Relaxed surfaces of AuNbN2 (R-3m)

Miller indices refer to the conventional cell with roughly a = 3.2 Å, c = 18.6 Å. A slab's termination, or an adsorbate's site, needn't be the most stable one. Unless it was free, the lattice is the bulk crystal's, which may come from another functional.

A (01-12) slab (6 Au, 12 N and 6 Nb atoms), relaxed in r2SCAN with the first 8 atoms held:
24
Lattice="3.1526 0 0 0 6.472 0 0 0 29.034" pbc="T T F"
N 0 1.432 12.63
Nb 1.576 0.165 13.207
Au 0 3.401 13.207
N 0 5.37 13.784
N 1.576 0.664 15.25
Au 1.576 2.633 15.827
Nb 0 5.869 15.827
N 1.576 4.602 16.404
N 0 3.109 7.506
Au 0 5.075 8.094
Nb 1.576 2.16 8.18
N 0 0.616 8.464
N 1.576 2.181 10.133
Nb 0 0.695 10.478
Au 1.576 4.125 10.67
N 1.576 6.098 11.167
N 0 6.407 17.867
Au 0 1.908 18.364
Nb 1.576 5.338 18.556
N 0 3.853 18.9
N 1.576 5.417 20.57
Au 1.576 0.958 20.94
Nb 0 3.874 20.854
N 1.576 2.924 21.528
